Relaxed structures from a DFT study of one Ag atom on free-standing monolayer 1H-MoSe2 with one Mo vacancy

They can include metastable forms and reference structures, such as a clean host or a free molecule. Learned potentials proposed many of the starting structures, and made any amorphous part.

A slab (Mo26Se54), relaxed in r2SCAN+rVV10:
80
Lattice="14.8664 8.5831 0 -14.8664 8.5831 0 0 0 17" pbc="T T F"
Se -3.278 1.893 6.848
Se 0 1.943 6.848
Se 3.278 1.893 6.847
Se -8.246 4.761 6.838
Se -4.948 4.762 6.841
Se -1.655 4.794 6.844
Se 1.655 4.794 6.844
Se 4.948 4.762 6.841
Se 8.246 4.761 6.838
Se -13.182 7.61 6.846
Se -9.887 7.62 6.843
Se -6.599 7.622 6.84
Se -3.301 7.64 6.84
Se 0 7.644 6.839
Se 3.301 7.64 6.84
Se 6.599 7.622 6.84
Se 9.888 7.62 6.843
Se 13.184 7.612 6.848
Se -8.268 10.487 6.84
Se -4.966 10.487 6.84
Se -1.65 10.499 6.84
Se 1.65 10.499 6.84
Se 4.966 10.487 6.84
Se 8.268 10.488 6.84
Se -3.324 13.336 6.843
Se 3.324 13.336 6.843
Se 0 13.381 6.847
Mo -4.942 2.853 8.5
Mo -1.627 2.88 8.5
Mo 1.627 2.88 8.498
Mo 4.942 2.853 8.499
Mo -9.892 5.711 8.499
Mo -6.6 5.714 8.5
Mo -3.311 5.738 8.5
Mo 0 5.744 8.5
Mo 3.311 5.738 8.5
Mo 6.6 5.714 8.5
Mo 9.892 5.711 8.499
Mo -11.559 8.553 8.497
Mo -8.242 8.582 8.5
Mo -4.956 8.583 8.501
Mo -1.648 8.593 8.5
Mo 1.648 8.593 8.5
Mo 4.956 8.583 8.5
Mo 8.242 8.582 8.499
Mo 11.559 8.553 8.499
Mo -6.618 11.442 8.5
Mo -3.314 11.43 8.499
Mo 3.314 11.43 8.499
Mo 6.618 11.442 8.5
Mo 0 11.46 8.499
Mo -1.68 14.317 8.498
Mo 1.68 14.317 8.497
Se 0 1.943 10.148
Se 3.277 1.892 10.149
Se -13.186 7.613 10.145
Se 13.184 7.611 10.148
Se 0 13.382 10.149
Se -3.278 1.892 10.151
Se -8.247 4.761 10.161
Se -4.948 4.762 10.159
Se -1.655 4.793 10.155
Se 1.655 4.792 10.155
Se 4.948 4.762 10.159
Se 8.247 4.761 10.161
Se -9.889 7.62 10.154
Se -6.6 7.622 10.16
Se -3.301 7.64 10.161
Se 0 7.644 10.162
Se 3.301 7.64 10.161
Se 6.6 7.622 10.16
Se 9.888 7.62 10.154
Se -8.269 10.487 10.159
Se -4.966 10.488 10.16
Se -1.65 10.5 10.159
Se 1.65 10.5 10.159
Se 4.966 10.488 10.16
Se 8.268 10.487 10.159
Se -3.323 13.337 10.154
Se 3.323 13.337 10.154

A slab (Mo26Se54, net moment 2 μB), relaxed in r2SCAN+rVV10:
80
Lattice="14.8664 8.5831 0 -14.8664 8.5831 0 0 0 17" pbc="T T F"
Se 3.304 1.906 6.841
Se -8.246 4.762 6.841
Se -4.949 4.769 6.842
Se -1.645 4.761 6.836
Se 1.64 4.761 6.837
Se 4.944 4.769 6.842
Se 8.24 4.762 6.841
Se -9.877 7.617 6.829
Se -6.593 7.626 6.838
Se -3.295 7.63 6.841
Se -0.003 7.632 6.845
Se 3.29 7.63 6.841
Se 6.588 7.626 6.838
Se 9.871 7.616 6.828
Se -8.258 10.487 6.842
Se -4.957 10.487 6.842
Se -1.647 10.505 6.841
Se 1.642 10.505 6.841
Se 4.951 10.488 6.843
Se 8.253 10.487 6.842
Se 11.557 10.49 6.839
Se -3.339 13.345 6.829
Se 3.334 13.345 6.831
Se -0.002 1.815 6.909
Se -13.205 7.652 6.912
Se 13.194 7.651 6.906
Se -0.002 13.411 6.861
Mo -1.67 2.864 8.501
Mo 1.665 2.865 8.501
Mo 4.956 2.862 8.5
Mo -9.893 5.716 8.5
Mo -6.597 5.722 8.5
Mo -3.296 5.723 8.5
Mo -0.002 5.716 8.501
Mo 3.291 5.723 8.5
Mo 6.592 5.722 8.5
Mo 9.888 5.716 8.499
Mo -11.492 8.587 8.502
Mo -8.239 8.577 8.5
Mo -4.947 8.579 8.5
Mo -1.651 8.594 8.5
Mo 1.646 8.594 8.5
Mo 4.942 8.58 8.5
Mo 8.234 8.577 8.5
Mo 11.488 8.587 8.499
Mo -6.612 11.44 8.5
Mo -3.307 11.445 8.499
Mo 3.302 11.445 8.5
Mo 6.607 11.44 8.5
Mo 9.906 11.445 8.5
Mo -0.003 11.469 8.499
Mo -1.727 14.316 8.499
Mo 1.722 14.315 8.5
Se -0.002 1.817 10.095
Se -13.199 7.651 10.094
Se 13.201 7.652 10.086
Se -0.003 13.411 10.138
Se -8.245 4.762 10.159
Se -4.949 4.769 10.158
Se -1.645 4.761 10.165
Se 1.641 4.762 10.165
Se 4.944 4.77 10.158
Se 8.241 4.762 10.158
Se -9.876 7.616 10.172
Se -6.592 7.626 10.162
Se -3.295 7.631 10.159
Se -0.003 7.632 10.155
Se 3.29 7.631 10.159
Se 6.588 7.626 10.161
Se 9.872 7.616 10.171
Se -11.561 10.49 10.162
Se -8.257 10.487 10.158
Se -4.956 10.487 10.157
Se -1.647 10.505 10.158
Se 1.642 10.505 10.158
Se 4.951 10.487 10.157
Se 8.253 10.487 10.158
Se 11.557 10.489 10.16
Se -3.339 13.345 10.169
Se 3.333 13.345 10.17

A slab (Mo26Se54), relaxed in r2SCAN+rVV10:
80
Lattice="14.8664 8.5831 0 -14.8664 8.5831 0 0 0 17" pbc="T T F"
Se -3.432 1.98 6.801
Se -1.69 4.744 6.826
Se 4.928 4.736 6.845
Se -8.24 4.756 6.839
Se -4.978 4.811 6.84
Se 8.281 4.796 6.849
Se -13.075 7.548 6.837
Se -9.829 7.606 6.838
Se -0.015 7.595 6.849
Se 3.268 7.567 6.85
Se 6.591 7.606 6.839
Se -6.572 7.661 6.838
Se -3.293 7.652 6.841
Se 9.914 7.672 6.824
Se 4.944 10.442 6.837
Se -8.255 10.507 6.844
Se -1.64 10.528 6.847
Se 1.637 10.476 6.844
Se 8.21 10.487 6.839
Se 3.364 13.29 6.838
Se -0.197 1.636 6.918
Se 1.577 4.629 6.864
Se 13.349 7.923 6.909
Se -11.613 10.422 6.853
Se -4.92 10.549 6.851
Se 0.033 13.425 6.853
Se -3.223 13.482 6.864
Mo 1.531 2.68 8.5
Mo -1.816 2.845 8.499
Mo 3.254 5.644 8.499
Mo -9.868 5.695 8.5
Mo -3.311 5.739 8.501
Mo -0.043 5.662 8.5
Mo 6.595 5.708 8.499
Mo -6.607 5.751 8.501
Mo 9.94 5.787 8.499
Mo -11.501 8.504 8.5
Mo 4.934 8.536 8.499
Mo -8.211 8.598 8.5
Mo -4.927 8.622 8.501
Mo -1.647 8.598 8.501
Mo 1.63 8.555 8.5
Mo 8.239 8.578 8.499
Mo 11.493 8.73 8.501
Mo -9.943 11.416 8.499
Mo 3.313 11.393 8.5
Mo 6.581 11.427 8.5
Mo -6.596 11.474 8.5
Mo -3.262 11.523 8.501
Mo 0.007 11.483 8.5
Mo 9.837 11.485 8.5
Mo 1.749 14.288 8.5
Mo -1.558 14.497 8.499
Se -0.189 1.641 10.09
Se 1.578 4.63 10.136
Se 3.269 7.567 10.148
Se 13.35 7.932 10.083
Se -11.612 10.423 10.147
Se -4.921 10.55 10.15
Se 0.032 13.426 10.147
Se -3.222 13.483 10.136
Se -1.689 4.742 10.175
Se 4.928 4.737 10.153
Se -4.978 4.81 10.161
Se 8.28 4.796 10.15
Se -9.829 7.606 10.162
Se -0.014 7.594 10.151
Se 6.591 7.606 10.159
Se -6.572 7.661 10.163
Se -3.292 7.653 10.161
Se 9.912 7.672 10.174
Se 4.944 10.441 10.162
Se -8.256 10.508 10.155
Se -1.64 10.528 10.154
Se 1.638 10.476 10.155
Se 8.21 10.486 10.16
Se 11.434 10.563 10.199
Se 3.364 13.29 10.162
Se 6.626 13.338 10.161
Se 1.791 16.13 10.164

A slab (Mo26Se54, net moment 2 μB), relaxed in r2SCAN+rVV10:
80
Lattice="14.8664 8.5831 0 -14.8664 8.5831 0 0 0 17" pbc="T T F"
Se -3.294 1.922 6.844
Se 3.29 1.9 6.847
Se -4.957 4.767 6.84
Se -1.654 4.81 6.824
Se 1.647 4.804 6.826
Se 4.941 4.764 6.84
Se -9.884 7.609 6.826
Se -6.607 7.62 6.838
Se -3.312 7.635 6.838
Se -0.007 7.646 6.842
Se 3.295 7.636 6.838
Se 6.582 7.622 6.837
Se 9.856 7.601 6.792
Se -8.271 10.482 6.84
Se -4.976 10.474 6.837
Se -1.666 10.493 6.846
Se 1.649 10.491 6.84
Se 4.955 10.483 6.838
Se 8.254 10.478 6.846
Se -3.357 13.319 6.792
Se 3.338 13.33 6.824
Se 6.617 13.339 6.842
Se 0.017 13.354 6.844
Se 0.004 1.93 6.913
Se 8.24 4.759 6.855
Se -13.195 7.623 6.913
Se 13.399 7.737 7.294
Mo -4.961 2.865 8.5
Mo -1.659 2.946 8.5
Mo 1.672 2.931 8.5
Mo 4.948 2.858 8.5
Mo -6.603 5.718 8.5
Mo -3.309 5.735 8.5
Mo -0.007 5.741 8.5
Mo 3.297 5.736 8.5
Mo 6.583 5.722 8.5
Mo 9.911 5.723 8.5
Mo -11.493 8.567 8.5
Mo -8.251 8.572 8.5
Mo -4.964 8.576 8.5
Mo -1.665 8.589 8.5
Mo 1.65 8.59 8.5
Mo 4.944 8.581 8.5
Mo 8.237 8.557 8.5
Mo 11.36 8.595 8.5
Mo -6.621 11.425 8.5
Mo -3.338 11.439 8.5
Mo 0 11.439 8.5
Mo 3.311 11.435 8.5
Mo 6.605 11.431 8.5
Mo -1.744 14.125 8.5
Mo 1.722 14.258 8.5
Mo 4.967 14.291 8.5
Se 13.399 7.737 9.706
Se 0.004 1.93 10.086
Se 8.24 4.758 10.145
Se -13.194 7.623 10.086
Se -3.294 1.922 10.156
Se 3.29 1.9 10.152
Se -4.957 4.767 10.159
Se -1.654 4.81 10.176
Se 1.647 4.804 10.173
Se 4.941 4.764 10.16
Se -9.884 7.609 10.173
Se -6.607 7.62 10.162
Se -3.312 7.635 10.162
Se -0.007 7.646 10.157
Se 3.295 7.636 10.162
Se 6.582 7.622 10.162
Se 9.856 7.601 10.208
Se -8.271 10.482 10.16
Se -4.975 10.474 10.162
Se -1.666 10.493 10.153
Se 1.649 10.491 10.159
Se 4.955 10.483 10.162
Se 8.254 10.479 10.154
Se -3.357 13.319 10.208
Se 3.338 13.33 10.175
Se 6.617 13.339 10.157
Se 0.017 13.354 10.156

A slab (Mo26Se54), relaxed in r2SCAN+rVV10:
80
Lattice="14.8664 8.5831 0 -14.8664 8.5831 0 0 0 17" pbc="T T F"
Se 13.061 7.549 6.661
Se -3.275 1.912 6.847
Se 8.224 4.751 6.838
Se 6.587 7.612 6.845
Se 9.87 7.622 6.818
Se -4.98 10.481 6.848
Se -1.657 10.491 6.832
Se 1.654 10.489 6.839
Se 4.967 10.48 6.845
Se 8.266 10.493 6.84
Se -3.355 13.313 6.805
Se 3.35 13.323 6.844
Se 0.017 13.373 6.792
Se 1.637 4.739 6.919
Se 4.929 4.742 6.876
Se -8.243 4.765 6.853
Se -4.947 4.769 6.858
Se -1.652 4.786 6.889
Se -13.187 7.613 6.893
Se -9.903 7.631 6.884
Se -6.604 7.624 6.862
Se -3.303 7.634 6.859
Se -0.002 7.627 6.86
Se 3.293 7.623 6.859
Se -8.294 10.488 6.875
Se -0.033 1.793 7.043
Se 3.233 1.877 6.95
Mo -1.68 14.345 8.388
Mo -1.639 2.879 8.543
Mo -6.599 5.714 8.519
Mo -3.316 5.739 8.528
Mo -0.006 5.745 8.548
Mo 3.305 5.734 8.534
Mo 6.595 5.71 8.514
Mo 9.886 5.713 8.472
Mo -8.24 8.58 8.529
Mo -4.956 8.586 8.517
Mo -1.649 8.598 8.51
Mo 1.643 8.593 8.513
Mo 4.952 8.579 8.509
Mo 8.238 8.582 8.492
Mo 11.557 8.56 8.459
Mo -6.622 11.444 8.514
Mo -3.315 11.433 8.491
Mo 3.314 11.425 8.503
Mo 6.617 11.439 8.506
Mo 9.92 11.437 8.507
Mo -0.005 11.469 8.474
Mo 1.697 14.315 8.468
Mo 4.979 14.289 8.519
Mo 1.601 2.867 8.64
Mo 4.93 2.85 8.558
Mo -11.552 8.534 8.588
Se 13.313 7.719 9.961
Se 9.905 7.622 10.125
Se -3.288 13.378 10.103
Se -0.017 13.42 10.09
Se -4.953 4.755 10.18
Se -1.668 4.799 10.198
Se 1.656 4.834 10.22
Se 4.952 4.774 10.195
Se 8.261 4.771 10.164
Se -9.855 7.598 10.197
Se -6.591 7.621 10.182
Se 6.606 7.625 10.165
Se -3.3 7.651 10.178
Se -0.006 7.663 10.185
Se 3.299 7.652 10.178
Se -11.575 10.469 10.245
Se -8.256 10.488 10.191
Se -4.956 10.501 10.167
Se -1.647 10.521 10.152
Se 1.634 10.516 10.155
Se 4.963 10.485 10.166
Se 8.266 10.48 10.162
Se 11.576 10.457 10.158
Se 3.312 13.332 10.158
Se 6.622 13.333 10.177
Se 1.717 16.166 10.197
Se -0.01 2.063 10.339

A slab (Mo26Se54), relaxed in r2SCAN+rVV10:
80
Lattice="14.8664 8.5831 0 -14.8664 8.5831 0 0 0 17" pbc="T T F"
Se -1.846 16.094 6.735
Se -4.94 4.749 6.889
Se -1.623 4.734 6.908
Se 1.656 4.749 6.909
Se 4.944 4.763 6.899
Se -9.919 7.633 6.909
Se -6.606 7.606 6.894
Se -3.293 7.602 6.895
Se 0.003 7.616 6.897
Se 3.289 7.632 6.893
Se 6.572 7.624 6.88
Se 9.826 7.595 6.851
Se -11.547 10.493 6.924
Se -8.263 10.473 6.899
Se -4.972 10.452 6.881
Se -1.647 10.481 6.88
Se 1.648 10.503 6.889
Se 4.943 10.503 6.894
Se 8.259 10.489 6.879
Se 11.607 10.457 6.875
Se -6.647 13.321 6.873
Se -3.37 13.284 6.851
Se 0 13.397 6.875
Se 3.295 13.383 6.907
Se 6.603 13.351 6.897
Se 0.053 1.753 7.028
Se -13.314 7.742 7.027
Mo 6.595 5.718 8.546
Mo 11.519 8.508 8.479
Mo -4.953 8.556 8.549
Mo -1.646 8.576 8.547
Mo 4.939 8.589 8.548
Mo 8.221 8.578 8.532
Mo -6.611 11.425 8.546
Mo -3.321 11.404 8.533
Mo 6.609 11.442 8.546
Mo 9.933 11.417 8.533
Mo -0.006 11.467 8.534
Mo -4.999 14.273 8.515
Mo -1.733 14.295 8.478
Mo -1.587 2.816 8.553
Mo 1.706 2.872 8.606
Mo -9.91 5.727 8.565
Mo -6.598 5.701 8.552
Mo -3.291 5.693 8.554
Mo 0.011 5.71 8.565
Mo 3.304 5.731 8.561
Mo -11.52 8.615 8.606
Mo -8.245 8.568 8.561
Mo 1.644 8.592 8.552
Mo -9.895 11.447 8.572
Mo 3.291 11.459 8.554
Mo 1.653 14.373 8.553
Se -1.662 16.201 10.054
Se 0.073 1.884 10.247
Se -4.94 4.731 10.205
Se -1.633 4.731 10.213
Se 1.664 4.794 10.242
Se 4.96 4.782 10.219
Se -9.877 7.617 10.242
Se -6.592 7.603 10.214
Se -3.293 7.609 10.205
Se -0.002 7.631 10.212
Se 3.294 7.645 10.214
Se 6.59 7.63 10.203
Se 9.874 7.602 10.168
Se -13.193 7.694 10.246
Se 11.601 10.42 10.165
Se -8.239 10.478 10.219
Se -4.958 10.466 10.204
Se -1.649 10.495 10.196
Se 1.634 10.512 10.204
Se 4.949 10.5 10.205
Se 8.27 10.48 10.195
Se -6.621 13.337 10.2
Se -3.339 13.324 10.169
Se 6.613 13.339 10.211
Se -0.036 13.411 10.165
Se 3.287 13.376 10.213
Se -11.516 10.511 10.265

A slab (Mo26Se54), relaxed in r2SCAN+rVV10:
80
Lattice="14.8664 8.5831 0 -14.8664 8.5831 0 0 0 17" pbc="T T F"
Se 0.004 2.037 6.666
Se 11.57 10.471 6.711
Se -1.761 16.132 6.697
Se 4.943 4.74 6.798
Se -4.96 4.768 6.773
Se -1.661 4.831 6.751
Se 1.661 4.786 6.783
Se -6.617 7.617 6.805
Se -3.307 7.644 6.79
Se 3.295 7.639 6.796
Se 6.582 7.609 6.787
Se 9.841 7.587 6.756
Se 0.001 7.652 6.786
Se -11.594 10.44 6.838
Se -8.281 10.471 6.813
Se -4.975 10.475 6.8
Se -1.642 10.503 6.806
Se 1.644 10.507 6.815
Se 4.95 10.491 6.803
Se 8.247 10.479 6.774
Se -6.634 13.321 6.788
Se -3.323 13.317 6.793
Se 6.597 13.347 6.806
Se -9.928 7.618 6.859
Se 0.017 13.399 6.857
Se 3.287 13.364 6.866
Se -13.343 7.704 7.029
Mo -1.611 2.869 8.332
Mo 11.555 8.525 8.345
Mo -3.313 5.728 8.435
Mo -0.001 5.738 8.428
Mo 3.309 5.731 8.45
Mo 8.236 8.571 8.435
Mo 9.929 11.423 8.404
Mo -4.983 14.281 8.435
Mo 1.628 2.876 8.45
Mo -6.603 5.702 8.455
Mo 6.594 5.704 8.452
Mo -11.574 8.546 8.545
Mo -8.246 8.573 8.481
Mo -4.96 8.572 8.459
Mo -1.651 8.585 8.454
Mo 1.644 8.588 8.461
Mo 4.951 8.577 8.455
Mo -9.93 11.426 8.476
Mo -6.625 11.431 8.463
Mo -3.319 11.417 8.457
Mo 3.308 11.423 8.48
Mo 6.616 11.435 8.454
Mo -0.002 11.457 8.485
Mo -1.695 14.304 8.467
Mo 4.973 14.285 8.502
Mo 1.67 14.329 8.567
Se 0.018 1.818 9.96
Se 11.627 10.444 10.005
Se -1.616 16.215 9.995
Se 3.27 1.906 10.146
Se -4.936 4.73 10.09
Se -1.649 4.736 10.057
Se 1.645 4.789 10.094
Se 4.944 4.763 10.118
Se 8.245 4.76 10.113
Se -6.592 7.603 10.125
Se -3.301 7.617 10.109
Se -0.007 7.623 10.111
Se 3.299 7.629 10.115
Se 6.604 7.617 10.107
Se 9.917 7.625 10.065
Se -8.268 10.483 10.134
Se -4.97 10.475 10.12
Se -1.662 10.483 10.124
Se 1.647 10.484 10.136
Se 4.975 10.473 10.123
Se 8.291 10.477 10.09
Se -3.343 13.326 10.105
Se 6.637 13.323 10.133
Se -9.867 7.607 10.161
Se 3.342 13.305 10.164
Se -0.027 13.366 10.16
Se 1.812 16.111 10.334

A slab (Mo26Se54), relaxed in r2SCAN+rVV10:
80
Lattice="14.8664 8.5831 0 -14.8664 8.5831 0 0 0 17" pbc="T T F"
Se 3.354 1.941 6.736
Se 0.076 1.896 6.757
Se -4.937 4.745 6.796
Se -1.63 4.745 6.787
Se -8.25 4.769 6.789
Se 1.667 4.807 6.758
Se 4.964 4.795 6.781
Se 8.249 4.767 6.8
Se -9.874 7.631 6.759
Se -6.589 7.616 6.786
Se -3.29 7.622 6.795
Se 0.001 7.644 6.788
Se 6.594 7.643 6.796
Se 9.878 7.616 6.831
Se -13.19 7.707 6.757
Se 3.298 7.659 6.786
Se 11.605 10.434 6.835
Se -8.236 10.491 6.781
Se -4.955 10.479 6.796
Se -1.646 10.508 6.804
Se 1.637 10.526 6.796
Se 4.953 10.513 6.795
Se 8.273 10.494 6.805
Se -3.336 13.337 6.831
Se -0.032 13.424 6.835
Se 3.291 13.389 6.787
Se 13.205 7.63 6.943
Mo -1.584 2.831 8.448
Mo 1.71 2.886 8.395
Mo 4.975 2.877 8.429
Mo -9.907 5.74 8.436
Mo -6.594 5.714 8.448
Mo -3.288 5.707 8.446
Mo 0.014 5.724 8.435
Mo 3.307 5.745 8.439
Mo -11.516 8.628 8.396
Mo -8.241 8.582 8.44
Mo 1.647 8.605 8.448
Mo 3.295 11.472 8.447
Mo 1.656 14.386 8.448
Mo -4.93 2.848 8.467
Mo 6.598 5.731 8.454
Mo 9.871 5.704 8.485
Mo 11.523 8.521 8.521
Mo -4.95 8.569 8.451
Mo -1.643 8.589 8.453
Mo 4.942 8.602 8.452
Mo 8.225 8.591 8.468
Mo -6.608 11.439 8.454
Mo -3.318 11.417 8.467
Mo -0.003 11.48 8.466
Mo 6.613 11.456 8.453
Mo -1.73 14.309 8.522
Se 0.057 1.771 9.976
Se -13.309 7.755 9.975
Se -3.255 1.887 10.126
Se 3.323 1.923 10.077
Se -1.62 4.749 10.093
Se -8.26 4.781 10.104
Se -4.937 4.762 10.111
Se 1.66 4.763 10.091
Se 4.948 4.777 10.101
Se 8.223 4.752 10.127
Se -9.915 7.646 10.091
Se -6.603 7.619 10.107
Se -3.29 7.616 10.106
Se 0.007 7.63 10.103
Se 3.293 7.646 10.107
Se 6.575 7.638 10.119
Se 9.83 7.609 10.149
Se -8.26 10.487 10.101
Se -4.968 10.466 10.119
Se -1.644 10.494 10.121
Se 1.652 10.516 10.111
Se 4.947 10.516 10.106
Se 8.262 10.503 10.121
Se -3.367 13.298 10.149
Se 0.003 13.41 10.126
Se 3.298 13.396 10.094
Se 13.025 7.524 10.264

A slab (Mo26Se54), relaxed in r2SCAN+rVV10:
80
Lattice="14.8664 8.5831 0 -14.8664 8.5831 0 0 0 17" pbc="T T F"
Se 0.006 2.077 6.66
Se -4.954 4.776 6.823
Se -1.66 4.835 6.796
Se 1.665 4.807 6.811
Se 4.952 4.762 6.833
Se 6.59 7.627 6.835
Se 9.858 7.604 6.831
Se -3.301 7.657 6.839
Se 0.002 7.67 6.829
Se 3.297 7.657 6.836
Se -11.575 10.465 6.845
Se 4.953 10.506 6.849
Se 8.255 10.492 6.829
Se 11.572 10.468 6.78
Se -6.621 13.34 6.843
Se -8.262 4.774 6.852
Se -9.901 7.624 6.885
Se -6.606 7.629 6.851
Se 13.171 7.604 6.863
Se -8.265 10.485 6.852
Se -4.964 10.491 6.853
Se -1.638 10.523 6.865
Se 1.641 10.528 6.865
Se -3.311 13.343 6.871
Se 0.009 13.429 6.938
Se 3.284 13.384 6.912
Se -13.307 7.722 7.044
Mo -1.603 2.868 8.377
Mo -4.933 2.855 8.463
Mo 1.636 2.881 8.458
Mo 4.944 2.859 8.502
Mo -9.89 5.718 8.541
Mo -6.597 5.714 8.502
Mo -3.308 5.739 8.482
Mo 0.003 5.75 8.464
Mo 3.312 5.743 8.484
Mo 6.596 5.718 8.497
Mo 9.884 5.711 8.507
Mo 11.547 8.54 8.45
Mo -11.556 8.566 8.542
Mo -8.241 8.587 8.521
Mo -4.954 8.584 8.508
Mo -1.646 8.598 8.504
Mo 1.646 8.602 8.505
Mo 4.952 8.591 8.499
Mo 8.236 8.585 8.492
Mo -6.62 11.443 8.511
Mo -3.318 11.43 8.518
Mo 3.311 11.439 8.525
Mo 6.619 11.449 8.503
Mo 0.002 11.474 8.547
Mo -1.702 14.321 8.57
Mo 1.679 14.35 8.632
Se 0.03 1.783 9.957
Se -3.236 1.887 10.076
Se -4.932 4.749 10.143
Se -1.637 4.743 10.095
Se 1.648 4.784 10.119
Se 9.891 7.634 10.144
Se 8.289 10.494 10.145
Se 3.269 1.916 10.157
Se -8.228 4.758 10.177
Se 4.942 4.772 10.155
Se 8.235 4.768 10.167
Se -9.877 7.629 10.193
Se -6.591 7.617 10.17
Se -3.295 7.626 10.158
Se 0 7.63 10.155
Se 3.299 7.637 10.155
Se 6.598 7.628 10.156
Se 13.152 7.604 10.169
Se -8.272 10.497 10.174
Se -4.972 10.483 10.174
Se -1.657 10.492 10.181
Se 1.656 10.494 10.185
Se 4.976 10.486 10.169
Se -3.359 13.322 10.184
Se 3.355 13.318 10.211
Se -0.016 13.376 10.233
Se -13.073 7.56 10.34

A slab (Mo26Se54), relaxed in r2SCAN+rVV10:
80
Lattice="14.8664 8.5831 0 -14.8664 8.5831 0 0 0 17" pbc="T T F"
Se -0.013 13.287 6.739
Se -3.243 1.895 6.836
Se 3.216 1.895 6.836
Se -4.96 4.751 6.806
Se -1.666 4.802 6.832
Se 1.64 4.801 6.832
Se 4.935 4.751 6.806
Se 8.238 4.756 6.791
Se -9.959 7.618 6.789
Se -6.637 7.617 6.797
Se -3.331 7.631 6.798
Se -0.013 7.636 6.802
Se 3.305 7.631 6.798
Se 6.612 7.617 6.797
Se 9.934 7.618 6.789
Se -8.306 10.482 6.797
Se -4.993 10.478 6.788
Se -1.68 10.466 6.784
Se 1.654 10.466 6.783
Se 4.967 10.477 6.788
Se 8.28 10.482 6.797
Se -3.338 13.315 6.761
Se 3.312 13.315 6.761
Se 6.602 13.339 6.79
Se -1.612 16.15 6.76
Se 1.586 16.149 6.759
Se -0.013 1.915 6.94
Mo -11.641 8.535 8.45
Mo 11.615 8.535 8.45
Mo -8.297 8.573 8.448
Mo 8.271 8.573 8.448
Mo -3.331 11.426 8.442
Mo -0.013 11.416 8.431
Mo 3.305 11.426 8.441
Mo -1.653 14.239 8.399
Mo 1.627 14.238 8.398
Mo -4.958 14.289 8.438
Mo 4.933 14.288 8.438
Mo 4.914 2.842 8.468
Mo -1.627 2.924 8.521
Mo 1.601 2.923 8.521
Mo -6.623 5.708 8.455
Mo -3.337 5.744 8.469
Mo 3.311 5.744 8.469
Mo 6.598 5.708 8.455
Mo -0.013 5.763 8.486
Mo -4.988 8.581 8.454
Mo -1.673 8.583 8.456
Mo 1.647 8.583 8.456
Mo 4.962 8.581 8.453
Mo -6.638 11.433 8.45
Mo 6.612 11.433 8.45
Mo 9.927 11.425 8.468
Se -1.513 16.227 9.979
Se 1.488 16.226 9.979
Se 3.245 1.872 10.126
Se -4.973 4.756 10.123
Se -1.683 4.846 10.15
Se 1.658 4.846 10.15
Se 4.947 4.756 10.122
Se -9.962 7.608 10.095
Se -6.643 7.62 10.108
Se -3.336 7.649 10.121
Se 3.31 7.649 10.121
Se 6.617 7.62 10.108
Se 9.936 7.609 10.095
Se -0.013 7.665 10.129
Se -8.291 10.474 10.113
Se -4.984 10.488 10.109
Se -1.672 10.489 10.104
Se 1.646 10.489 10.103
Se 4.958 10.488 10.108
Se 8.265 10.474 10.113
Se 11.596 10.456 10.126
Se -6.613 13.342 10.105
Se -3.304 13.343 10.094
Se -0.013 13.322 10.079
Se 3.279 13.343 10.093
Se 6.587 13.342 10.105
Se -0.013 2.12 10.261

A slab (Mo26Se54), relaxed in r2SCAN+rVV10:
80
Lattice="14.8664 8.5831 0 -14.8664 8.5831 0 0 0 17" pbc="T T F"
Se 1.828 16.103 6.735
Se 3.241 1.884 6.874
Se 1.606 4.744 6.907
Se -4.962 4.772 6.899
Se -1.674 4.758 6.91
Se 4.923 4.758 6.889
Se 8.246 4.778 6.897
Se -9.843 7.605 6.851
Se -6.589 7.634 6.881
Se -3.307 7.641 6.893
Se -0.021 7.625 6.897
Se 3.276 7.612 6.894
Se 6.589 7.615 6.893
Se 9.902 7.642 6.91
Se -8.276 10.499 6.879
Se -4.961 10.512 6.894
Se -1.666 10.512 6.889
Se 1.63 10.49 6.879
Se 4.954 10.462 6.881
Se 8.246 10.483 6.899
Se 11.53 10.502 6.924
Se 3.352 13.294 6.851
Se 6.63 13.331 6.872
Se -3.312 13.392 6.907
Se -0.017 13.406 6.874
Se -0.071 1.763 7.028
Se 13.297 7.752 7.027
Mo 4.916 2.844 8.534
Mo -6.612 5.727 8.546
Mo -11.537 8.517 8.478
Mo -8.239 8.587 8.532
Mo -4.956 8.598 8.548
Mo 1.629 8.585 8.547
Mo 4.935 8.565 8.548
Mo 3.304 11.414 8.532
Mo 6.594 11.435 8.546
Mo -6.627 11.452 8.547
Mo -0.011 11.476 8.533
Mo 1.715 14.304 8.478
Mo 4.981 14.283 8.515
Mo 1.57 2.826 8.553
Mo -1.724 2.881 8.606
Mo -3.321 5.741 8.561
Mo -0.028 5.719 8.565
Mo 3.274 5.703 8.554
Mo 6.58 5.71 8.552
Mo 9.893 5.737 8.565
Mo -1.661 8.601 8.552
Mo 8.227 8.578 8.561
Mo 11.502 8.624 8.606
Mo -3.308 11.468 8.554
Mo 9.878 11.456 8.572
Mo -1.67 14.382 8.553
Se 1.644 16.21 10.054
Se -0.09 1.893 10.246
Se 1.616 4.741 10.213
Se 4.923 4.741 10.205
Se -4.978 4.791 10.219
Se -1.682 4.803 10.242
Se 8.236 4.765 10.212
Se -9.892 7.612 10.168
Se -6.608 7.639 10.204
Se -0.015 7.64 10.212
Se 3.275 7.618 10.205
Se 6.575 7.613 10.214
Se 9.859 7.627 10.242
Se -3.312 7.655 10.214
Se 13.175 7.703 10.246
Se -11.619 10.429 10.165
Se -8.287 10.49 10.196
Se -4.967 10.509 10.205
Se -1.651 10.521 10.204
Se 1.632 10.504 10.196
Se 4.94 10.475 10.204
Se 8.222 10.487 10.219
Se 3.322 13.333 10.168
Se 6.603 13.346 10.199
Se -3.304 13.385 10.213
Se 0.018 13.42 10.165
Se 11.498 10.52 10.265
